Relaxed structures: Immm CsO(011) on Pm-3m SrTiO3(100)

5 cells of CsO(011) on 7 of SrTiO3(100), with [1-11] along [011]; the film is strained by +3.2% and −1.9% in the plane and −1.1% along its normal. The learned potential PET-MAD placed the film on the substrate, for up to three pairs of terminations. DFT then relaxed up to 6 Å on each side of the interface, with the rest of the substrate held and the rest of the film rigid, and the same atoms of each slab alone.

The interface (40 Cs, 145 O, 35 Sr and 35 Ti atoms), relaxed in r2SCAN+rVV10:
255
Lattice="3.902 3.902 0 -15.6079 11.7059 0 0 0 50.4" pbc="T T F"
O -1.954 1.948 6.506
O 1.948 1.948 6.506
O -5.856 5.85 6.506
O -1.954 5.85 6.506
O -9.758 9.752 6.506
O -5.856 9.752 6.506
O -9.758 13.654 6.506
Sr 0.004 0.002 6.715
Sr -3.898 3.904 6.715
Sr 0.004 3.904 6.715
Sr -7.8 7.806 6.715
Sr -3.898 7.806 6.715
Sr -11.702 11.708 6.715
Sr -7.8 11.708 6.715
Ti -1.95 1.952 8.407
Ti 1.952 1.952 8.407
Ti -5.852 5.854 8.407
Ti -1.95 5.854 8.407
Ti -9.754 9.756 8.407
Ti -5.852 9.756 8.407
Ti -9.754 13.658 8.407
O -0.001 1.949 8.452
O -1.952 3.9 8.451
O 1.95 3.9 8.451
O -3.903 5.851 8.452
O -0.001 5.851 8.452
O -9.756 7.802 8.451
O -5.854 7.802 8.451
O -1.952 7.802 8.451
O -11.707 9.753 8.452
O -7.805 9.753 8.452
O -3.903 9.753 8.452
O -13.658 11.704 8.451
O -9.756 11.704 8.451
O -11.707 13.655 8.452
O -1.952 1.949 10.418
O 1.95 1.949 10.418
O -5.854 5.851 10.418
O -1.952 5.851 10.418
O -9.756 9.753 10.418
O -5.854 9.753 10.418
O -9.756 13.655 10.418
Sr 0.002 0.001 10.46
Sr -3.9 3.903 10.46
Sr 0.002 3.903 10.46
Sr -7.802 7.805 10.46
Sr -3.9 7.805 10.46
Sr -11.704 11.707 10.46
Sr -7.802 11.707 10.46
Ti -1.951 1.951 12.353
O 0 1.951 12.353
Ti 1.951 1.951 12.353
O -1.951 3.902 12.353
O 1.951 3.902 12.353
O -7.804 5.853 12.353
Ti -5.853 5.853 12.353
O -3.902 5.853 12.353
Ti -1.951 5.853 12.353
O 0 5.853 12.353
O -9.755 7.804 12.353
O -5.853 7.804 12.353
O -1.951 7.804 12.353
O -11.706 9.755 12.353
Ti -9.755 9.755 12.353
O -7.804 9.755 12.353
Ti -5.853 9.755 12.353
O -13.657 11.706 12.353
O -9.755 11.706 12.353
O -11.706 13.657 12.353
Ti -9.755 13.657 12.353
Sr 0 0 14.304
O -1.951 1.951 14.304
O 1.951 1.951 14.304
Sr -3.902 3.902 14.304
Sr 0 3.902 14.304
O -5.853 5.853 14.304
O -1.951 5.853 14.304
Sr -7.804 7.804 14.304
Sr -3.902 7.804 14.304
O -9.755 9.755 14.304
O -5.853 9.755 14.304
Sr -11.706 11.706 14.304
Sr -7.804 11.706 14.304
O -9.755 13.657 14.304
Ti -1.951 1.951 16.255
O 0 1.951 16.255
Ti 1.951 1.951 16.255
O -1.951 3.902 16.255
O 1.951 3.902 16.255
O -7.804 5.853 16.255
Ti -5.853 5.853 16.255
O -3.902 5.853 16.255
Ti -1.951 5.853 16.255
O 0 5.853 16.255
O -9.755 7.804 16.255
O -5.853 7.804 16.255
O -1.951 7.804 16.255
O -11.706 9.755 16.255
Ti -9.755 9.755 16.255
O -7.804 9.755 16.255
Ti -5.853 9.755 16.255
O -13.657 11.706 16.255
O -9.755 11.706 16.255
O -11.706 13.657 16.255
Ti -9.755 13.657 16.255
Sr 0 0 18.206
O -1.951 1.951 18.206
O 1.951 1.951 18.206
Sr -3.902 3.902 18.206
Sr 0 3.902 18.206
O -5.853 5.853 18.206
O -1.951 5.853 18.206
Sr -7.804 7.804 18.206
Sr -3.902 7.804 18.206
O -9.755 9.755 18.206
O -5.853 9.755 18.206
Sr -11.706 11.706 18.206
Sr -7.804 11.706 18.206
O -9.755 13.657 18.206
Ti -1.955 1.944 20.109
Ti 1.946 1.946 20.116
Ti -5.861 5.847 20.113
O -3.901 5.85 20.145
Ti -1.965 5.845 20.106
Ti -9.763 9.745 20.105
Ti -5.857 9.751 20.117
Ti -9.768 13.649 20.109
O -11.702 13.656 20.147
O 0.012 1.956 20.162
O -1.941 3.906 20.162
O 1.958 3.904 20.16
O -7.794 5.866 20.161
O 0.005 5.862 20.179
O -9.757 7.806 20.154
O -5.836 7.808 20.174
O -1.951 7.81 20.163
O -11.705 9.767 20.167
O -7.795 9.752 20.17
O -13.653 11.711 20.17
O -9.743 11.711 20.164
O -1.903 1.948 22.105
O -5.829 5.861 22.145
O -1.994 5.876 22.104
O -9.747 9.755 22.095
O -5.804 9.77 22.132
O -13.611 13.67 22.147
O -9.784 13.678 22.124
Sr -3.93 3.884 22.166
Sr 0.006 3.885 22.185
Sr -7.79 7.792 22.201
Sr -3.925 7.799 22.189
Sr -11.739 11.692 22.173
Sr -7.815 11.689 22.173
Sr -11.708 15.601 22.196
Ti -1.976 1.93 23.912
Ti -2.003 5.802 23.909
Ti -9.793 9.719 23.896
Ti -9.803 13.599 23.939
O -1.938 3.933 24.029
Ti -5.88 5.801 23.972
O 0.031 5.871 23.977
Ti -5.872 9.743 23.958
O -11.68 9.765 24.023
O -7.762 9.821 24.013
O -9.755 11.726 24.045
Ti -13.676 13.63 23.979
O 0.048 2.002 24.056
O 2.007 3.959 24.099
O -7.751 5.877 24.094
O -3.867 5.904 24.106
O -1.907 7.826 24.099
O -9.69 7.856 24.069
O -5.824 7.86 24.117
O -13.617 11.745 24.118
O -11.662 13.7 24.129
Cs -4.017 7.825 26.798
Cs -11.811 11.155 26.794
Cs -0.189 0.635 26.871
Cs -0.202 6.419 26.954
Cs -8.063 9.247 26.99
O -5.395 10.28 27.614
O -1.469 3.221 27.662
O -5.276 5.029 27.732
O -9.214 11.876 27.715
O -13.129 13.55 27.658
O -5.737 9.398 28.731
O -13.485 12.616 28.735
O -1.83 2.392 28.81
O -1.756 8.011 28.815
O -9.608 11.027 28.841
Cs 0.853 3.47 29.309
Cs -10.818 8.146 29.322
Cs -2.945 5.071 29.362
Cs -6.956 6.606 29.352
Cs -10.773 13.641 29.357
Cs -1.834 2.243 31.774
Cs -1.834 7.706 31.774
Cs -5.736 9.267 31.774
Cs -9.638 10.828 31.774
Cs -13.54 12.389 31.774
O 0.841 3.272 32.387
O -3.061 4.832 32.387
O -6.963 6.393 32.387
O -6.963 11.856 32.387
O -10.865 13.417 32.387
O 0.482 2.384 33.552
O -3.42 3.945 33.552
O -7.321 5.506 33.552
O -7.321 10.969 33.552
O -11.223 12.529 33.552
Cs 3.155 3.408 34.166
Cs -0.747 4.969 34.166
Cs -4.649 6.53 34.166
Cs -8.55 8.091 34.166
Cs -12.452 9.651 34.166
Cs 0.425 2.202 36.577
Cs -3.477 3.763 36.577
Cs -3.477 9.225 36.577
Cs -7.379 10.786 36.577
Cs -11.281 12.347 36.577
O 3.1 3.23 37.19
O -0.802 4.791 37.19
O -4.704 6.352 37.19
O -8.606 7.912 37.19
O -12.508 9.473 37.19
O -1.161 3.903 38.355
O -5.063 5.464 38.355
O -8.965 7.025 38.355
O -8.965 12.488 38.355
O -12.867 14.049 38.355
Cs 1.512 4.927 38.969
Cs -2.39 6.488 38.969
Cs -6.292 8.049 38.969
Cs -10.194 9.61 38.969
Cs -14.096 11.171 38.969
Cs -1.235 3.688 41.397
Cs -5.137 5.249 41.397
Cs -9.039 6.81 41.397
Cs -9.039 12.273 41.397
Cs -12.941 13.833 41.397
O 1.444 4.717 42.007
O -2.458 6.278 42.007
O -6.36 7.838 42.007
O -10.262 9.399 42.007
O -14.164 10.96 42.007
O 1.072 3.799 43.143
O -2.83 5.36 43.143
O -6.732 6.921 43.143
O -10.634 8.482 43.143
O -10.634 13.944 43.143
Cs -0.184 0.825 43.843
Cs -0.184 6.288 43.843
Cs -4.086 7.849 43.843
Cs -7.988 9.41 43.843
Cs -11.89 10.97 43.843

The strained slab of Immm CsO(011) alone (40 Cs and 40 O atoms), relaxed in r2SCAN+rVV10:
80
Lattice="3.902 3.902 0 -15.6079 11.7059 0 0 0 30.24" pbc="T T F"
Cs -0.161 0.867 6.694
Cs -0.164 6.336 6.688
Cs -4.063 7.894 6.694
Cs -7.965 9.454 6.689
Cs -11.87 11.018 6.691
O -1.411 3.381 7.364
O -5.309 4.948 7.369
O -5.31 10.409 7.367
O -9.213 11.967 7.365
O -13.113 13.533 7.37
O -1.789 2.445 8.473
O -1.784 7.913 8.477
O -5.688 9.473 8.476
O -9.591 11.031 8.473
O -13.49 12.596 8.478
Cs 0.9 3.487 9.12
Cs -2.995 5.044 9.122
Cs -6.901 6.609 9.122
Cs -10.803 8.169 9.119
Cs -10.8 13.629 9.122
Cs -1.815 2.238 11.534
Cs -1.815 7.701 11.534
Cs -5.717 9.261 11.534
Cs -9.619 10.822 11.534
Cs -13.521 12.383 11.534
O 0.86 3.266 12.147
O -3.042 4.827 12.147
O -6.944 6.388 12.147
O -6.944 11.851 12.147
O -10.846 13.411 12.147
O 0.502 2.379 13.312
O -3.4 3.939 13.312
O -7.302 5.5 13.312
O -7.302 10.963 13.312
O -11.204 12.524 13.312
Cs 3.175 3.403 13.926
Cs -0.727 4.963 13.926
Cs -4.629 6.524 13.926
Cs -8.531 8.085 13.926
Cs -12.433 9.646 13.926
Cs 0.444 2.196 16.337
Cs -3.458 3.757 16.337
Cs -3.458 9.22 16.337
Cs -7.36 10.781 16.337
Cs -11.262 12.341 16.337
O 3.119 3.224 16.95
O -0.783 4.785 16.95
O -4.685 6.346 16.95
O -8.587 7.907 16.95
O -12.489 9.468 16.95
O -1.141 3.898 18.115
O -5.043 5.459 18.115
O -8.945 7.019 18.115
O -8.945 12.482 18.115
O -12.847 14.043 18.115
Cs 1.532 4.922 18.729
Cs -2.37 6.483 18.729
Cs -6.272 8.043 18.729
Cs -10.174 9.604 18.729
Cs -14.076 11.165 18.729
Cs -1.215 3.683 21.157
Cs -5.117 5.243 21.157
Cs -9.019 6.804 21.157
Cs -9.019 12.267 21.157
Cs -12.921 13.828 21.157
O 1.464 4.711 21.767
O -2.438 6.272 21.767
O -6.34 7.833 21.767
O -10.242 9.394 21.767
O -14.144 10.954 21.767
O 1.091 3.794 22.903
O -2.811 5.354 22.903
O -6.713 6.915 22.903
O -10.615 8.476 22.903
O -10.615 13.939 22.903
Cs -0.165 0.82 23.603
Cs -0.165 6.283 23.603
Cs -4.067 7.843 23.603
Cs -7.969 9.404 23.603
Cs -11.871 10.965 23.603

The interface (40 Cs, 145 O, 35 Sr and 35 Ti atoms), relaxed in r2SCAN+rVV10:
255
Lattice="3.902 3.902 0 -15.6079 11.7059 0 0 0 50.4" pbc="T T F"
O 0.046 1.98 6.601
O -1.913 3.937 6.595
O 1.989 3.937 6.595
O -7.758 5.881 6.601
O -3.856 5.881 6.601
O 0.046 5.881 6.601
O -9.717 7.839 6.595
O -5.815 7.839 6.595
O -1.913 7.839 6.595
O -11.66 9.783 6.601
O -7.758 9.783 6.601
O -13.619 11.741 6.595
O -9.717 11.741 6.595
O -11.66 13.685 6.601
Ti -2.012 1.905 6.689
Ti 1.89 1.904 6.689
Ti -5.914 5.806 6.689
Ti -2.012 5.806 6.689
Ti -9.816 9.708 6.689
Ti -5.914 9.708 6.689
Ti -9.816 13.61 6.689
Sr -3.937 3.886 8.429
Sr -0.035 3.886 8.429
Sr 3.867 3.886 8.429
Sr -7.839 7.787 8.429
Sr -3.937 7.787 8.429
Sr -11.741 11.69 8.429
Sr -7.839 11.69 8.429
O -1.932 1.957 8.529
O -5.834 5.859 8.529
O -1.932 5.859 8.529
O -9.736 9.761 8.529
O -5.834 9.761 8.529
O -13.638 13.663 8.529
O -9.736 13.663 8.529
Ti -1.994 1.948 10.497
Ti 1.908 1.948 10.497
O 0.022 1.952 10.479
O -1.923 3.902 10.48
O 1.979 3.902 10.48
Ti -5.896 5.85 10.497
Ti -1.994 5.85 10.497
O -7.782 5.854 10.479
O -3.88 5.854 10.479
O 0.022 5.854 10.479
O -9.727 7.804 10.48
O -5.825 7.804 10.48
O -1.923 7.804 10.48
O -11.684 9.756 10.479
Ti -9.798 9.752 10.497
O -7.782 9.756 10.479
Ti -5.896 9.752 10.497
O -13.629 11.707 10.48
O -9.727 11.707 10.48
O -11.684 13.658 10.479
Ti -9.798 13.654 10.497
Sr 0 0 12.419
O -1.951 1.951 12.419
O 1.951 1.951 12.419
Sr -3.902 3.902 12.419
Sr 0 3.902 12.419
O -5.853 5.853 12.419
O -1.951 5.853 12.419
Sr -7.804 7.804 12.419
Sr -3.902 7.804 12.419
O -9.755 9.755 12.419
O -5.853 9.755 12.419
Sr -11.706 11.706 12.419
Sr -7.804 11.706 12.419
O -9.755 13.657 12.419
Ti -1.951 1.951 14.37
O 0 1.951 14.37
Ti 1.951 1.951 14.37
O -1.951 3.902 14.37
O 1.951 3.902 14.37
O -7.804 5.853 14.37
Ti -5.853 5.853 14.37
O -3.902 5.853 14.37
Ti -1.951 5.853 14.37
O 0 5.853 14.37
O -9.755 7.804 14.37
O -5.853 7.804 14.37
O -1.951 7.804 14.37
O -11.706 9.755 14.37
Ti -9.755 9.755 14.37
O -7.804 9.755 14.37
Ti -5.853 9.755 14.37
O -13.657 11.706 14.37
O -9.755 11.706 14.37
O -11.706 13.657 14.37
Ti -9.755 13.657 14.37
Sr 0 0 16.321
O -1.951 1.951 16.321
O 1.951 1.951 16.321
Sr -3.902 3.902 16.321
Sr 0 3.902 16.321
O -5.853 5.853 16.321
O -1.951 5.853 16.321
Sr -7.804 7.804 16.321
Sr -3.902 7.804 16.321
O -9.755 9.755 16.321
O -5.853 9.755 16.321
Sr -11.706 11.706 16.321
Sr -7.804 11.706 16.321
O -9.755 13.657 16.321
Ti -1.951 1.951 18.272
O 0 1.951 18.272
Ti 1.951 1.951 18.272
O -1.951 3.902 18.272
O 1.951 3.902 18.272
O -7.804 5.853 18.272
Ti -5.853 5.853 18.272
O -3.902 5.853 18.272
Ti -1.951 5.853 18.272
O 0 5.853 18.272
O -9.755 7.804 18.272
O -5.853 7.804 18.272
O -1.951 7.804 18.272
O -11.706 9.755 18.272
Ti -9.755 9.755 18.272
O -7.804 9.755 18.272
Ti -5.853 9.755 18.272
O -13.657 11.706 18.272
O -9.755 11.706 18.272
O -11.706 13.657 18.272
Ti -9.755 13.657 18.272
O -1.955 1.964 20.225
O 1.943 1.958 20.208
Sr -3.898 3.902 20.174
Sr -0.009 3.909 20.184
Sr 3.894 3.898 20.168
O -1.936 5.832 20.217
O -5.851 5.858 20.203
Sr -7.816 7.809 20.177
Sr -3.905 7.796 20.164
O -9.744 9.745 20.224
O -5.868 9.769 20.221
Sr -11.702 11.7 20.164
Sr -7.804 11.712 20.185
O -9.745 13.65 20.207
O -1.953 7.806 22.135
O -13.666 11.704 22.144
O -11.71 13.653 22.148
O -0.005 1.94 22.175
Ti 1.915 1.95 22.189
Ti -1.962 1.954 22.236
O -1.937 3.905 22.234
O 1.936 3.898 22.174
Ti -5.877 5.845 22.186
O -3.901 5.849 22.162
Ti -1.935 5.852 22.235
O 0.008 5.869 22.204
O -9.752 7.805 22.223
O -5.872 7.799 22.16
O -3.909 9.745 22.152
O -11.7 9.761 22.178
Ti -9.745 9.762 22.247
O -7.804 9.759 22.211
Ti -5.885 9.76 22.217
O -9.751 11.709 22.174
Ti -9.753 13.649 22.205
Sr -3.944 7.775 23.84
Sr -11.749 11.74 23.844
Sr -3.934 3.98 23.922
Sr -11.74 15.538 23.89
Sr 0.024 3.878 24.04
Sr -7.808 7.728 23.966
Sr -7.797 11.786 24.034
O -1.916 1.903 24.146
O -5.858 5.832 24.104
O -1.955 5.93 24.131
O -5.809 9.717 24.128
O -13.644 13.64 24.107
O -9.755 13.675 24.109
O -9.764 9.791 24.152
Cs -2.382 8.201 26.922
Cs -10.236 11.219 26.927
Cs -14.06 12.772 26.946
Cs -2.419 2.572 26.975
Cs -6.255 9.567 27.003
O -7.561 12.158 27.329
O 0.284 3.678 27.367
O -3.664 5.135 27.495
O -7.496 6.859 27.56
O -11.447 13.775 27.575
O -0.06 2.795 28.53
O -7.927 11.322 28.521
O -4.048 4.301 28.678
O -7.852 5.947 28.688
O -11.817 12.909 28.734
Cs 2.584 3.773 29.246
Cs -1.346 5.315 29.202
Cs -9.178 8.463 29.219
Cs -13.011 9.973 29.228
Cs -5.164 6.885 29.286
Cs -0.148 2.522 31.645
Cs -4.05 4.083 31.645
Cs -4.05 9.546 31.645
Cs -7.952 11.107 31.645
Cs -11.854 12.667 31.645
O 2.526 3.55 32.258
O -1.375 5.111 32.258
O -5.277 6.672 32.258
O -9.18 8.233 32.258
O -9.18 13.696 32.258
O 2.168 2.663 33.422
O -1.734 4.224 33.422
O -5.636 5.785 33.422
O -9.538 7.345 33.422
O -9.538 12.808 33.422
Cs 0.939 5.248 34.036
Cs -2.963 6.809 34.036
Cs -6.865 8.369 34.036
Cs -10.767 9.93 34.036
Cs -14.669 11.491 34.036
Cs 2.111 2.481 36.448
Cs -1.792 4.041 36.448
Cs -5.694 5.602 36.448
Cs -5.694 11.065 36.448
Cs -9.595 12.626 36.448
O 0.883 5.069 37.061
O -3.019 6.63 37.061
O -6.921 8.191 37.061
O -10.823 9.752 37.061
O -14.725 11.313 37.061
O 0.525 4.182 38.225
O -3.377 5.743 38.225
O -7.279 7.304 38.225
O -11.181 8.864 38.225
O -11.181 14.327 38.225
Cs -0.704 1.304 38.84
Cs -0.704 6.767 38.84
Cs -4.606 8.328 38.84
Cs -8.508 9.889 38.84
Cs -12.41 11.449 38.84
Cs 0.451 3.967 41.267
Cs -3.451 5.528 41.267
Cs -7.353 7.088 41.267
Cs -11.255 8.649 41.267
Cs -11.255 14.112 41.267
O -0.772 1.094 41.878
O -0.772 6.556 41.878
O -4.674 8.117 41.878
O -8.576 9.678 41.878
O -12.478 11.239 41.878
O 2.757 4.078 43.014
O -1.145 5.639 43.014
O -5.047 7.199 43.014
O -8.949 8.76 43.014
O -12.851 10.321 43.014
Cs -2.4 2.665 43.714
Cs -2.4 8.128 43.714
Cs -6.302 9.688 43.714
Cs -10.204 11.249 43.714
Cs -14.106 12.81 43.714
